Relaxed structures from a DFT study of these cases:
- an O vacancy with added N near the interface of amorphous HfO2 on amorphous In2O3
- an O vacancy near the interface of amorphous HfO2 on amorphous In2O3

They can include metastable forms and reference structures, such as a clean host or a free molecule. Learned potentials proposed many of the starting structures, and made any amorphous part.

A periodic cell (Hf40In52NO157, charge +1), relaxed in r2SCAN:
250
Lattice="11 0 0 0 11 0 0 0 26.2338" pbc="T T T"
O 10.869 9.511 -0.002
Hf 7.711 8.163 0.189
Hf 5.651 5.445 0.319
O 9.52 7.169 0.257
O 5.831 9.48 0.264
O 10.969 4.596 0.426
In 1.831 5.684 0.478
O 3.945 6.411 0.506
O 1.032 0.839 0.593
In 9.81 0.247 0.654
O 7.697 0.922 0.762
O 2.688 3.682 1
O 2.777 9.662 1.125
In 5.692 0.347 1.403
In 0.728 2.918 1.43
In 4.305 8.269 1.359
O 3.742 1.275 1.603
O 6.529 7.173 1.625
O 8.655 9.379 1.636
O 9.867 2.007 1.937
In 10.728 8.297 1.855
O 1.504 7.174 2.033
In 7.872 2.86 2.052
O 5.581 4.574 2.103
In 2.09 0.136 2.461
O 6.064 1.992 2.689
In 4.175 3.054 2.702
O 0.945 4.69 2.94
O 0.199 10.114 3.043
O 8.157 4.671 3.187
O 5.578 10.141 3.215
O 1.305 1.92 3.316
In 7.457 9.188 3.279
O 4.286 7.418 3.361
In 6.294 6.009 3.458
In 10.1 5.326 3.594
In 2.347 6.378 3.734
O 9.963 7.43 3.68
In 10.236 1.456 3.972
O 8.202 1.974 4.122
O 3.475 4.487 4.156
O 7.06 7.618 4.483
O 2.653 10.523 4.503
In 6.298 0.911 4.616
O 4.298 1.976 4.673
In 1.572 3.547 4.665
In 4.224 9.003 4.811
O 10.387 3.438 4.899
O 7.882 10.397 4.917
In 0.766 9.537 5.007
O 2.229 7.991 5.204
In 8.108 3.697 5.342
O 6.292 5.034 5.396
O 1.282 5.547 5.558
In 8.862 7.542 5.564
O 10.685 0.421 5.699
O 9.166 5.524 5.697
In 4.734 3.667 5.853
In 3.193 0.809 6.149
O 5.076 10.624 6.12
O 6.643 2.411 6.257
O 10.333 8.815 6.438
O 1.819 2.496 6.452
O 4.564 7.878 6.638
In 8.962 10.498 6.652
In 10.746 4.802 6.854
In 2.593 6.675 6.922
O 4.082 5.15 7.224
In 5.939 6.31 7.167
O 7.563 7.881 7.178
O 4.182 2.271 7.521
In 0.293 1.531 7.553
O 9.776 3.075 7.633
O 1.861 10.823 7.6
In 5.702 9.317 7.848
In 6.031 1.417 7.989
O 7.379 10.764 8.061
O 1.425 4.869 8.162
O 1.496 7.558 8.426
O 10.106 10.997 8.388
O 7.155 5.11 8.527
In 0.397 9.28 8.529
In 2.892 3.528 8.574
O 9.803 5.876 8.569
O 4.68 10.858 8.992
In 8.158 7.154 9.087
O 5.923 7.627 9.108
O 1.43 2.049 9.401
In 9.012 3.922 9.39
In 2.659 0.264 9.589
In 0.629 6.021 9.651
O 9.605 8.713 9.651
O 6.378 2.268 9.845
In 8.613 10.73 9.978
O 3.97 4.337 10.095
In 5.982 4.396 10.114
O 1.381 9.846 10.391
O 9.245 1.774 10.455
O 10.613 4.429 10.742
O 6.716 9.912 10.814
In 5.482 0.617 10.924
O 7.85 4.294 11.136
In 0.271 2.45 11.188
O 7.94 7.259 11.213
In 5.708 7.918 11.188
O 3.534 1.062 11.333
O 3.605 7.356 11.28
O 0.629 6.951 11.461
O 5.774 5.812 11.735
In 9.779 8.141 11.733
O 1.941 4.09 11.904
In 2.03 8.528 11.879
In 3.694 5.355 11.986
In 7.999 2.493 12.128
O 9.076 10.232 12.071
O 6.653 1.045 12.56
In 7.7 5.743 12.744
In 0.272 5.176 12.825
O 1.038 1.319 12.899
In 2.997 2.341 12.947
N 9.946 3.058 12.943
O 4.55 3.676 13.134
O 5.841 8.651 13.191
O 0.214 8.92 13.177
O 9.601 6.58 13.31
In 7.25 10.16 13.264
In 10.447 10.842 13.504
O 3.118 9.092 13.554
O 9.427 1.807 13.855
O 7.229 3.547 14.014
O 4.05 6.086 14.191
O 1.529 3.92 14.401
O 0.925 6.404 14.494
O 3.65 1.107 14.577
O 6.838 6.038 14.611
Hf 4.522 8.13 14.74
O 8.94 9.367 14.749
Hf 0.208 2.559 14.794
Hf 5.423 4.387 14.789
In 2.269 10.508 14.786
Hf 10.548 7.817 14.938
O 7.025 0.434 15.124
O 0.482 0.474 15.256
Hf 7.946 2.362 15.543
Hf 2.464 5.525 15.528
O 9.73 3.698 15.651
O 1.103 8.82 15.687
O 6.179 8.454 15.836
O 3.625 3.91 15.949
O 3.868 9.815 16.038
Hf 4.939 0.711 16.149
O 5.932 2.7 16.182
O 9.335 6.59 16.231
O 3.325 7.25 16.309
Hf 7.208 6.92 16.445
O 9.205 1.038 16.471
Hf 8.197 10.246 16.545
O 0.926 2.432 16.704
O 5.715 5.472 16.716
O 10.172 9.817 17.203
Hf 9.433 4.795 17.285
Hf 2.261 8.596 17.348
O 8.027 3.33 17.419
O 1.731 5.11 17.361
O 6.253 10.751 17.409
Hf 0.079 0.716 17.514
O 3.715 1.254 17.606
Hf 2.599 3.156 17.662
O 7.993 8.475 17.706
O 1.682 10.503 17.808
Hf 6.252 4.096 17.994
O 0.67 7.543 18.121
O 7.7 5.702 18.235
O 4.429 3.507 18.556
O 10.619 4.502 18.799
O 8.376 10.57 18.834
Hf 9.995 8.658 18.854
O 1.507 1.671 19.031
O 10.059 1.63 19.071
Hf 6.556 9.752 19.097
O 3.197 9.065 19.17
O 5.882 7.88 19.324
Hf 2.958 0.194 19.366
Hf 1.226 5.865 19.36
O 2.139 3.925 19.624
O 3.17 6.28 19.581
O 9.049 7.258 19.932
O 4.98 10.787 19.892
Hf 0.245 2.967 20.146
O 6.16 4.529 20.075
Hf 7.164 6.458 20.214
O 10.51 9.98 20.249
Hf 8.912 0.674 20.457
Hf 4.111 3.724 20.524
Hf 4.044 7.711 20.479
O 7.196 1.863 20.629
O 0.498 7.485 20.61
O 3.699 1.755 20.781
O 7.159 10.278 21.079
O 0.307 4.958 21.18
O 1.966 10.775 21.207
O 8.446 5.177 21.298
O 9.581 2.545 21.379
Hf 5.62 0.829 21.543
O 5.493 6.709 21.486
Hf 0.869 9.14 21.727
Hf 9.91 6.573 21.834
Hf 7.462 3.546 21.858
O 1.095 2.504 22
O 3.194 4.749 21.987
O 7.805 7.63 22.016
O 2.799 8.102 22.013
O 5.375 2.912 22.164
O 9.311 0.166 22.399
O 10.025 8.567 22.631
O 4.263 10.969 22.739
Hf 2.463 1.092 22.825
Hf 8.046 9.594 22.881
Hf 1.32 4.474 23.013
O 6.463 4.833 23.207
O 0.685 6.509 23.18
Hf 10.226 1.821 23.312
Hf 6.461 6.853 23.366
O 6.786 0.372 23.549
O 8.208 2.839 23.558
Hf 4.444 4.419 23.613
O 6.16 8.878 23.65
O 0.803 0.627 23.821
O 2.995 2.843 23.82
O 1.178 9.076 23.805
O 9.26 6.305 23.896
O 4.541 6.466 23.925
O 10.765 3.691 24.017
Hf 2.629 7.343 23.975
O 2.491 5.253 24.519
Hf 5.023 10.337 24.541
Hf 10.481 7.903 24.668
O 8.591 9.04 24.794
O 3.122 0.443 24.876
O 3.535 8.926 24.921
O 9.35 1.172 25.059
Hf 7.414 1.797 25.112
In 9.391 4.773 25.331
O 6.9 6.58 25.391
O 4.98 3.881 25.499
O 5.465 1.147 25.609
O 1.292 7.413 25.593
Hf 1.781 10.09 25.568
In 3.524 2.257 25.879
O 7.782 3.679 26.227

A periodic cell (Hf40In52NO157, charge +1), relaxed in r2SCAN:
250
Lattice="11 0 0 0 11 0 0 0 26.2338" pbc="T T T"
O 7.768 3.686 -0.001
O 10.865 9.51 -0.001
Hf 7.707 8.144 0.206
Hf 5.668 5.434 0.327
O 9.518 7.162 0.262
O 5.814 9.466 0.279
O 10.966 4.592 0.424
In 1.831 5.674 0.493
O 3.951 6.395 0.487
O 1.024 0.847 0.587
In 9.801 0.245 0.66
O 7.693 0.916 0.763
O 2.69 3.684 0.997
O 2.761 9.685 1.114
In 4.254 8.261 1.329
In 5.687 0.346 1.41
In 0.728 2.92 1.425
O 3.744 1.286 1.607
O 6.551 7.126 1.605
O 8.663 9.383 1.629
O 9.864 2.012 1.93
In 10.753 8.31 1.857
O 1.548 7.204 2.019
In 7.875 2.877 2.061
O 5.588 4.576 2.117
In 2.09 0.155 2.46
O 6.073 1.998 2.679
In 4.181 3.064 2.71
O 0.966 4.718 2.92
O 0.21 10.13 3.05
O 8.173 4.69 3.189
O 5.601 10.172 3.234
O 1.315 1.948 3.308
O 4.304 7.445 3.337
In 7.483 9.236 3.283
In 6.316 6.024 3.461
In 10.119 5.338 3.596
In 2.364 6.41 3.734
O 10.005 7.441 3.672
In 10.247 1.48 3.967
O 8.214 2.004 4.12
O 3.492 4.517 4.163
O 7.1 7.643 4.451
O 2.683 10.556 4.489
In 6.322 0.942 4.615
O 4.327 2.01 4.671
In 1.579 3.584 4.662
In 4.253 9.033 4.793
O 10.401 3.461 4.887
O 7.923 10.432 4.914
In 0.803 9.583 5.025
O 2.257 8.03 5.193
In 8.147 3.723 5.356
O 6.324 5.071 5.414
O 1.294 5.594 5.535
In 8.901 7.576 5.539
O 10.718 0.462 5.692
O 9.195 5.555 5.698
In 4.758 3.705 5.851
In 3.219 0.842 6.138
O 5.104 10.661 6.11
O 6.672 2.45 6.251
O 1.856 2.523 6.427
O 10.359 8.857 6.446
O 4.6 7.901 6.604
In 9.005 10.549 6.65
In 10.777 4.886 6.886
In 2.628 6.718 6.913
O 7.596 7.878 7.139
In 5.978 6.329 7.192
O 4.136 5.183 7.26
In 0.332 1.599 7.546
O 4.217 2.307 7.509
O 9.801 3.132 7.644
O 1.865 10.867 7.57
In 5.732 9.341 7.826
In 6.055 1.434 7.961
O 7.402 10.793 8.019
O 1.516 4.91 8.098
O 10.125 0.101 8.392
O 1.56 7.614 8.427
In 0.381 9.294 8.542
In 2.975 3.591 8.59
O 7.232 5.087 8.611
O 9.91 5.97 8.578
O 4.682 10.894 8.947
In 8.234 7.201 9.038
O 5.96 7.618 9.04
O 1.499 2.124 9.412
In 9.037 4.018 9.395
In 2.669 0.304 9.541
O 9.524 8.854 9.595
In 0.833 6.004 9.7
O 6.564 2.176 9.839
In 8.611 10.821 9.956
O 4.099 4.097 10.201
In 6.09 4.29 10.188
O 1.355 9.946 10.359
O 9.386 1.749 10.724
O 10.603 4.407 10.657
O 6.722 9.911 10.673
In 5.507 0.585 10.878
O 7.937 7.248 11.149
In 5.761 7.986 11.114
In 0.374 2.511 11.215
O 3.694 7.544 11.213
O 3.559 1.007 11.33
O 7.934 4.192 11.318
O 0.426 7.304 11.265
O 1.908 5.141 11.398
O 5.822 5.836 11.673
In 9.661 8.294 11.708
In 2.036 8.613 11.8
In 3.796 5.479 11.942
O 8.941 10.247 12.105
In 8.018 2.358 12.277
O 6.539 0.985 12.608
In 0.226 5.591 12.611
In 7.682 5.805 12.734
O 1.059 1.121 12.837
In 3.108 2.117 13.028
N 0.391 3.61 13.138
O 4.459 3.672 13.117
O 5.847 8.631 13.178
O 0.183 8.957 13.248
O 9.528 6.75 13.309
In 7.205 10.156 13.397
In 10.391 10.867 13.446
O 3.08 9.037 13.558
O 9.272 1.671 13.888
O 7.192 3.484 14.035
O 1.646 3.582 14.007
O 4.052 6.089 14.171
O 3.659 0.949 14.626
O 6.816 5.994 14.598
O 0.856 6.305 14.562
Hf 4.512 8.108 14.708
Hf 0.064 2.442 14.788
Hf 5.396 4.337 14.774
O 8.87 9.319 14.821
In 2.18 10.415 14.788
Hf 10.5 7.843 14.961
O 6.958 0.384 15.204
O 0.414 0.407 15.273
Hf 2.462 5.568 15.531
Hf 7.904 2.283 15.558
O 9.682 3.67 15.617
O 1.105 8.756 15.729
O 6.148 8.428 15.833
O 3.515 3.867 15.857
O 3.811 9.747 16.082
Hf 4.913 0.627 16.213
O 5.872 2.663 16.187
O 9.293 6.554 16.224
O 3.332 7.197 16.318
Hf 7.181 6.895 16.439
O 9.178 1.013 16.539
Hf 8.184 10.206 16.608
O 0.918 2.417 16.653
O 5.678 5.425 16.684
O 10.163 9.78 17.229
Hf 9.396 4.763 17.266
O 1.714 5.089 17.34
O 7.997 3.296 17.415
Hf 2.286 8.575 17.375
Hf 0.07 0.693 17.518
O 6.226 10.695 17.47
O 3.693 1.229 17.642
Hf 2.557 3.137 17.651
O 7.97 8.428 17.723
O 1.657 10.464 17.843
Hf 6.222 4.065 17.98
O 0.668 7.52 18.128
O 7.662 5.671 18.219
O 4.384 3.518 18.53
O 10.595 4.476 18.776
Hf 10.004 8.627 18.887
O 8.366 10.517 18.869
O 1.485 1.666 19.006
O 10.048 1.599 19.083
O 3.197 9.053 19.197
Hf 6.54 9.71 19.152
O 5.853 7.845 19.33
Hf 2.941 0.179 19.39
Hf 1.193 5.848 19.355
O 2.11 3.913 19.617
O 3.135 6.273 19.561
O 9.03 7.223 19.93
O 4.964 10.765 19.923
Hf 0.222 2.953 20.146
O 6.136 4.497 20.063
Hf 7.145 6.422 20.208
O 10.501 9.964 20.272
Hf 8.9 0.653 20.472
Hf 4.089 3.708 20.512
Hf 4.021 7.676 20.492
O 7.184 1.842 20.635
O 0.466 7.48 20.604
O 3.677 1.745 20.782
O 7.144 10.267 21.107
O 0.28 4.947 21.17
O 1.944 10.768 21.219
O 8.424 5.158 21.301
O 9.564 2.532 21.384
O 5.479 6.674 21.481
Hf 5.61 0.816 21.562
Hf 0.854 9.126 21.74
Hf 9.889 6.559 21.841
Hf 7.444 3.527 21.866
O 1.079 2.494 21.997
O 3.181 4.739 21.972
O 7.789 7.619 22.014
O 2.777 8.088 22.018
O 5.358 2.9 22.163
O 9.302 0.155 22.413
O 10.009 8.553 22.638
O 4.246 10.958 22.749
Hf 2.454 1.09 22.832
Hf 8.038 9.58 22.899
Hf 1.309 4.469 23.009
O 6.449 4.822 23.207
O 0.678 6.501 23.166
Hf 10.215 1.815 23.32
Hf 6.444 6.845 23.364
O 6.772 0.367 23.558
O 8.198 2.83 23.563
Hf 4.43 4.416 23.61
O 6.146 8.871 23.652
O 0.797 0.623 23.835
O 2.981 2.843 23.816
O 1.163 9.068 23.815
O 9.255 6.294 23.898
O 4.523 6.467 23.908
O 10.755 3.688 24.014
Hf 2.613 7.335 23.985
O 2.483 5.245 24.51
Hf 5.014 10.329 24.552
Hf 10.469 7.894 24.678
O 8.582 9.03 24.803
O 3.12 0.452 24.876
O 3.517 8.924 24.931
O 9.342 1.171 25.064
Hf 7.403 1.795 25.124
In 9.385 4.77 25.337
O 6.895 6.575 25.377
O 4.981 3.875 25.491
O 5.459 1.137 25.616
O 1.272 7.383 25.593
Hf 1.764 10.113 25.561
In 3.528 2.262 25.882

A periodic cell (Hf40In52NO157, charge +1), relaxed in r2SCAN:
250
Lattice="11 0 0 0 11 0 0 0 26.2338" pbc="T T T"
O 10.905 9.523 0.01
O 9.539 7.175 0.223
Hf 7.727 8.239 0.163
O 5.894 9.526 0.203
Hf 5.567 5.519 0.291
O 0.03 4.636 0.425
In 1.849 5.763 0.534
In 9.86 0.275 0.612
O 1.091 0.839 0.598
O 3.932 6.545 0.591
O 7.74 0.939 0.74
O 2.728 3.732 1.015
O 2.852 9.654 1.151
In 5.737 0.383 1.362
In 0.777 2.954 1.446
In 4.453 8.366 1.536
O 3.777 1.299 1.59
O 8.703 9.384 1.625
O 6.561 7.336 1.724
O 9.93 2.024 1.891
In 10.712 8.328 1.893
In 7.934 2.877 2.011
O 5.594 4.647 2.069
O 1.46 7.186 2.139
In 2.145 0.141 2.471
O 6.093 2.045 2.639
In 4.192 3.101 2.686
O 0.95 4.687 2.98
O 0.244 10.124 3.08
O 5.612 10.066 3.088
O 8.203 4.68 3.176
O 1.354 1.926 3.325
In 7.489 9.062 3.26
In 6.355 6.001 3.464
O 4.326 7.417 3.486
In 10.133 5.348 3.66
O 9.87 7.447 3.699
In 2.387 6.391 3.811
In 10.285 1.406 3.919
O 8.257 1.949 4.021
O 3.486 4.504 4.18
In 6.348 0.886 4.49
O 2.712 10.468 4.49
O 4.301 1.99 4.6
O 7.041 7.591 4.611
In 1.576 3.557 4.701
O 7.964 10.39 4.781
O 10.402 3.368 4.943
In 4.31 8.974 4.967
In 0.841 9.522 5.044
In 8.172 3.634 5.299
O 6.335 4.946 5.346
O 2.301 7.973 5.33
O 1.274 5.537 5.629
O 10.752 0.403 5.668
O 9.203 5.472 5.73
In 8.876 7.493 5.658
In 4.791 3.596 5.84
O 5.127 10.733 5.998
In 3.217 0.811 6.082
O 6.72 2.325 6.176
O 1.896 2.502 6.472
O 10.374 8.78 6.451
In 9.023 10.473 6.543
O 4.672 7.885 6.807
In 10.755 4.793 6.999
In 2.613 6.64 7.031
In 6.033 6.201 7.072
O 4.15 5.096 7.227
O 7.586 7.651 7.334
In 0.352 1.49 7.524
O 4.298 2.205 7.515
O 1.857 10.803 7.542
In 6.038 1.021 7.683
O 9.851 3.013 7.754
O 7.407 10.389 7.833
O 1.522 4.864 8.243
O 10.091 0.004 8.345
In 5.846 8.989 8.271
O 7.303 4.89 8.407
In 3.008 3.502 8.522
O 10.14 6.121 8.502
O 1.672 7.618 8.589
In 0.332 9.194 8.576
O 4.647 10.728 8.883
In 8.358 6.89 9.137
In 8.51 3.228 9.337
O 5.851 7.04 9.265
O 1.54 2.07 9.357
In 2.664 0.202 9.505
O 7.108 1.453 9.465
O 9.532 8.742 9.671
In 0.8 6.02 9.798
In 8.559 10.744 9.859
In 5.898 4.922 9.995
O 4.038 4.149 10.182
O 6.561 9.558 10.369
O 1.328 9.916 10.414
In 5.616 0.44 10.736
O 9.945 4.441 10.71
O 9.547 1.659 10.768
O 7.291 3.759 10.948
In 0.37 2.826 10.967
O 3.662 0.918 11.233
O 7.982 7.033 11.196
O 3.549 7.326 11.333
In 5.721 7.802 11.331
O 1.574 4.656 11.437
O 0.462 7.142 11.489
In 9.649 8.246 11.782
In 1.982 8.585 11.896
In 3.605 5.315 11.983
O 5.758 5.771 11.954
O 8.874 10.218 12.026
N 9.623 4.254 12.225
In 8.093 2.433 12.292
O 6.649 0.904 12.427
O 0.975 1.788 12.738
In 7.854 5.554 12.762
In 3.16 2.041 12.878
In 0.177 5.528 12.983
In 10.473 0.144 13.085
O 4.275 3.688 13.181
O 5.799 8.742 13.208
O 0.205 9.215 13.216
O 9.513 6.992 13.497
In 7.242 10.185 13.47
O 3.096 9.132 13.553
O 9.321 1.744 13.899
O 7.119 3.497 13.985
O 4.025 6.124 14.219
O 1.367 4.12 14.257
O 3.631 1.02 14.589
O 6.912 5.985 14.609
O 0.892 6.641 14.602
Hf 0.155 2.647 14.723
Hf 5.363 4.435 14.769
Hf 4.46 8.164 14.761
O 8.752 9.386 14.848
In 2.178 10.461 14.835
O 0.458 0.577 15.05
Hf 10.443 8.082 15.042
O 6.936 0.501 15.182
Hf 7.928 2.376 15.533
O 9.676 3.805 15.522
Hf 2.395 5.597 15.529
O 6.113 8.452 15.838
O 1.133 8.911 15.78
O 3.533 3.942 15.917
O 3.836 9.834 16.09
Hf 4.905 0.714 16.192
O 5.891 2.752 16.193
O 9.35 6.682 16.298
O 3.292 7.273 16.339
Hf 7.199 6.945 16.399
O 9.169 1.087 16.541
O 0.89 2.475 16.6
Hf 8.151 10.309 16.601
O 5.677 5.498 16.669
O 10.146 9.811 17.122
Hf 9.432 4.855 17.25
O 8.033 3.39 17.376
O 1.662 5.145 17.353
Hf 2.268 8.622 17.419
Hf 0.063 0.77 17.462
O 6.216 10.783 17.455
O 3.684 1.304 17.619
Hf 2.564 3.213 17.652
O 7.929 8.51 17.726
O 1.636 10.537 17.855
Hf 6.231 4.128 17.951
O 7.671 5.737 18.195
O 0.648 7.601 18.171
O 4.388 3.589 18.528
O 10.582 4.527 18.795
Hf 9.938 8.704 18.831
O 8.385 10.565 18.841
O 1.495 1.756 18.962
O 10.082 1.622 19.063
Hf 6.538 9.769 19.131
O 3.196 9.12 19.229
Hf 2.938 0.249 19.382
Hf 1.188 5.91 19.385
O 5.858 7.91 19.364
O 2.119 3.984 19.63
O 3.137 6.341 19.562
O 9.075 7.248 19.904
O 4.969 10.841 19.894
O 6.153 4.555 20.044
Hf 0.237 3.007 20.14
Hf 7.165 6.476 20.195
O 10.487 9.977 20.252
Hf 8.914 0.702 20.454
Hf 4.095 3.773 20.509
Hf 4.041 7.721 20.512
O 7.195 1.887 20.607
O 0.524 7.493 20.679
O 3.677 1.809 20.768
O 7.155 10.312 21.077
O 0.288 4.991 21.193
O 1.939 10.83 21.202
O 9.575 2.579 21.348
O 8.425 5.214 21.304
Hf 5.614 0.869 21.54
O 5.504 6.705 21.515
Hf 0.865 9.177 21.739
Hf 7.456 3.567 21.84
Hf 9.899 6.608 21.846
O 1.091 2.552 21.999
O 3.194 4.797 21.99
O 7.814 7.676 21.978
O 2.807 8.12 22.044
O 5.369 2.951 22.142
O 9.319 0.199 22.382
O 10.031 8.601 22.64
O 4.259 0 22.726
Hf 2.458 1.124 22.836
Hf 8.053 9.626 22.875
Hf 1.313 4.513 23.035
O 6.481 4.83 23.236
Hf 10.23 1.865 23.292
O 0.636 6.519 23.253
Hf 6.537 6.846 23.378
O 6.789 0.383 23.525
O 8.204 2.821 23.509
Hf 4.451 4.448 23.608
O 6.195 8.876 23.652
O 0.797 0.666 23.799
O 2.994 2.876 23.828
O 1.193 9.102 23.814
O 9.172 6.362 23.881
O 10.743 3.739 24.017
O 4.601 6.476 23.995
Hf 2.667 7.372 23.999
O 2.51 5.294 24.526
Hf 5.051 10.358 24.523
Hf 10.505 7.942 24.673
O 8.63 9.103 24.794
O 3.13 0.455 24.876
O 3.572 8.956 24.892
O 9.371 1.191 25.03
Hf 7.443 1.831 25.099
In 9.423 4.869 25.37
O 4.967 3.925 25.509
O 6.9 6.621 25.452
O 5.486 1.19 25.579
O 1.343 7.483 25.622
Hf 1.84 10.066 25.613
In 3.529 2.271 25.882
O 7.854 3.675 26.193

A periodic cell (Hf40In52NO157, charge +1), relaxed in r2SCAN:
250
Lattice="11 0 0 0 11 0 0 0 26.2338" pbc="T T T"
O 10.872 9.498 0.007
Hf 7.712 8.139 0.225
Hf 5.633 5.449 0.329
O 9.522 7.167 0.29
O 5.812 9.456 0.289
O 10.955 4.588 0.417
In 1.812 5.677 0.536
O 3.922 6.403 0.516
O 1.046 0.842 0.559
In 9.808 0.224 0.65
O 7.704 0.881 0.755
O 2.699 3.675 0.987
O 2.769 9.689 1.11
In 5.705 0.33 1.41
In 0.736 2.906 1.377
In 4.257 8.265 1.357
O 3.764 1.274 1.597
O 6.537 7.141 1.626
O 8.658 9.368 1.665
O 9.883 1.999 1.883
In 10.743 8.32 1.872
In 7.897 2.863 2.03
O 1.555 7.251 2.034
O 5.596 4.589 2.115
In 2.108 0.163 2.441
O 6.082 2.007 2.648
In 4.186 3.07 2.678
O 0.989 4.765 2.875
O 0.195 10.186 3.033
O 8.205 4.683 3.129
O 1.342 1.962 3.266
In 7.508 9.207 3.346
O 5.623 10.173 3.266
O 4.304 7.481 3.365
In 6.409 5.999 3.454
In 10.132 5.366 3.56
In 2.377 6.436 3.739
O 10.064 7.481 3.733
In 10.278 1.455 3.909
O 8.241 1.975 4.066
O 3.503 4.525 4.136
O 7.19 7.591 4.494
O 2.675 10.57 4.491
In 6.327 0.955 4.574
O 4.334 2.01 4.637
In 1.582 3.61 4.606
O 10.428 3.44 4.804
In 4.245 9.064 4.808
In 0.779 9.573 4.986
O 7.873 10.445 4.963
O 2.252 8.052 5.207
In 8.209 3.662 5.34
O 6.364 5.059 5.407
O 1.299 5.599 5.523
O 9.205 5.504 5.608
O 10.703 0.461 5.663
In 8.97 7.524 5.671
In 4.781 3.726 5.789
In 3.202 0.883 6.119
O 6.695 2.43 6.198
O 5.094 10.718 6.183
O 1.844 2.571 6.386
O 10.371 8.913 6.451
O 4.605 7.943 6.62
In 8.975 10.555 6.667
In 10.763 4.883 6.869
In 2.614 6.753 6.915
In 5.997 6.369 7.141
O 4.145 5.227 7.191
O 7.559 7.937 7.172
In 0.316 1.593 7.44
O 4.218 2.363 7.447
O 9.713 3.118 7.497
O 1.882 10.906 7.59
In 6.019 1.405 7.873
In 5.707 9.367 7.865
O 1.509 5.027 8.115
O 9.975 6.447 8.12
O 7.398 10.78 8.109
O 10.118 0.117 8.378
In 3.002 3.692 8.481
O 1.667 7.759 8.458
In 0.409 9.383 8.516
O 7.285 5.178 8.595
O 4.69 0.007 9.031
In 8.237 7.202 9.059
O 5.945 7.686 9.107
O 1.547 2.172 9.222
In 8.734 3.591 9.322
In 0.558 6.248 9.488
In 2.669 0.356 9.592
O 6.584 2.4 9.62
O 9.619 8.848 9.689
In 8.614 10.798 10.02
O 4.08 4.3 10.1
O 10.43 4.568 10.13
In 6.076 4.464 10.187
O 1.39 9.957 10.415
O 9.339 1.816 10.494
In 0.401 2.886 10.774
In 5.473 0.927 10.885
O 6.586 10.07 10.88
O 7.959 7.303 11.173
O 3.599 7.412 11.237
In 5.692 8.017 11.166
O 7.89 4.221 11.311
O 3.461 1.237 11.384
O 0.583 6.992 11.404
O 5.797 5.912 11.712
O 1.947 4.272 11.762
In 9.757 8.203 11.758
In 2.006 8.563 11.845
In 3.74 5.424 11.941
O 8.944 10.213 12.136
In 8.379 2.496 12.392
O 6.686 1.285 12.481
O 0.481 2.034 12.744
In 7.695 5.821 12.728
N 10.457 3.293 12.791
In 0.351 5.275 12.795
In 2.937 2.504 13.066
O 4.579 3.729 13.105
In 7.022 10.329 13.139
O 5.833 8.644 13.21
O 0.185 8.934 13.208
O 9.613 6.594 13.316
O 3.105 9.018 13.549
In 10.122 10.666 13.794
O 9.181 1.488 14.095
O 7.283 3.536 14.142
O 4.053 6.066 14.19
O 1.645 3.775 14.419
O 3.584 1.069 14.548
O 0.946 6.317 14.528
O 6.814 6.051 14.588
Hf 4.534 8.075 14.747
Hf 0.097 2.561 14.789
Hf 5.473 4.345 14.797
In 2.251 10.408 14.788
O 8.951 9.196 14.896
Hf 10.535 7.715 14.985
O 6.909 0.297 15.13
O 0.536 0.504 15.072
Hf 2.506 5.457 15.548
Hf 7.904 2.232 15.606
O 9.653 3.659 15.664
O 1.079 8.776 15.704
O 6.152 8.396 15.9
O 3.666 3.859 15.975
O 3.854 9.766 16.034
Hf 4.899 0.643 16.151
O 5.899 2.609 16.207
O 9.333 6.501 16.257
O 3.319 7.201 16.328
Hf 7.21 6.867 16.452
O 9.156 0.93 16.595
Hf 8.149 10.142 16.605
O 0.869 2.367 16.712
O 5.74 5.402 16.702
Hf 9.384 4.716 17.332
O 10.17 9.765 17.257
O 1.731 5.041 17.363
Hf 2.244 8.541 17.366
O 8.004 3.235 17.5
O 6.218 10.713 17.454
Hf 0.048 0.675 17.564
O 3.683 1.194 17.618
Hf 2.572 3.086 17.663
O 7.988 8.392 17.741
O 1.666 10.454 17.815
Hf 6.227 4.023 18.011
O 0.662 7.478 18.121
O 7.675 5.642 18.252
O 4.403 3.441 18.573
O 10.609 4.443 18.814
Hf 9.996 8.603 18.894
O 8.351 10.481 18.881
O 1.489 1.62 19.047
O 10.051 1.569 19.111
Hf 6.516 9.707 19.141
O 3.184 9.015 19.183
O 5.859 7.833 19.347
Hf 2.939 0.142 19.383
Hf 1.214 5.809 19.365
O 2.123 3.871 19.631
O 3.154 6.23 19.585
O 4.953 10.749 19.924
O 9.037 7.195 19.95
O 6.136 4.482 20.086
Hf 0.235 2.921 20.171
Hf 7.146 6.409 20.229
O 10.504 9.938 20.277
Hf 8.888 0.622 20.482
Hf 4.092 3.675 20.538
Hf 4.023 7.654 20.499
O 7.182 1.819 20.642
O 0.479 7.449 20.605
O 3.671 1.711 20.815
O 7.131 10.239 21.112
O 0.298 4.917 21.189
O 1.953 10.727 21.222
O 8.431 5.134 21.314
O 9.567 2.502 21.394
O 5.478 6.663 21.505
Hf 5.61 0.79 21.573
Hf 0.859 9.094 21.746
Hf 9.899 6.53 21.847
Hf 7.449 3.503 21.872
O 1.085 2.463 22.015
O 3.187 4.721 21.991
O 7.791 7.594 22.027
O 2.781 8.054 22.03
O 5.364 2.872 22.181
O 9.301 0.123 22.415
O 10.012 8.523 22.645
O 4.253 10.911 22.748
Hf 2.47 1.058 22.826
Hf 8.038 9.55 22.904
Hf 1.32 4.443 23.028
O 6.455 4.798 23.219
O 0.676 6.471 23.183
Hf 10.227 1.781 23.317
Hf 6.457 6.818 23.385
O 6.774 0.341 23.553
O 8.21 2.808 23.566
Hf 4.436 4.395 23.626
O 6.155 8.843 23.672
O 0.809 0.581 23.829
O 2.988 2.818 23.821
O 1.163 9.034 23.822
O 9.248 6.272 23.911
O 10.766 3.648 24.025
O 4.539 6.44 23.95
Hf 2.616 7.307 24.001
O 2.489 5.223 24.525
Hf 5.018 10.303 24.559
Hf 10.469 7.869 24.69
O 8.585 9.013 24.813
O 3.132 0.43 24.867
O 3.518 8.902 24.936
O 9.35 1.133 25.053
Hf 7.412 1.762 25.116
In 9.38 4.722 25.315
O 6.903 6.561 25.405
O 4.982 3.866 25.511
O 5.468 1.119 25.611
O 1.269 7.36 25.604
Hf 1.768 10.1 25.551
In 3.536 2.239 25.876
O 7.785 3.636 26.212
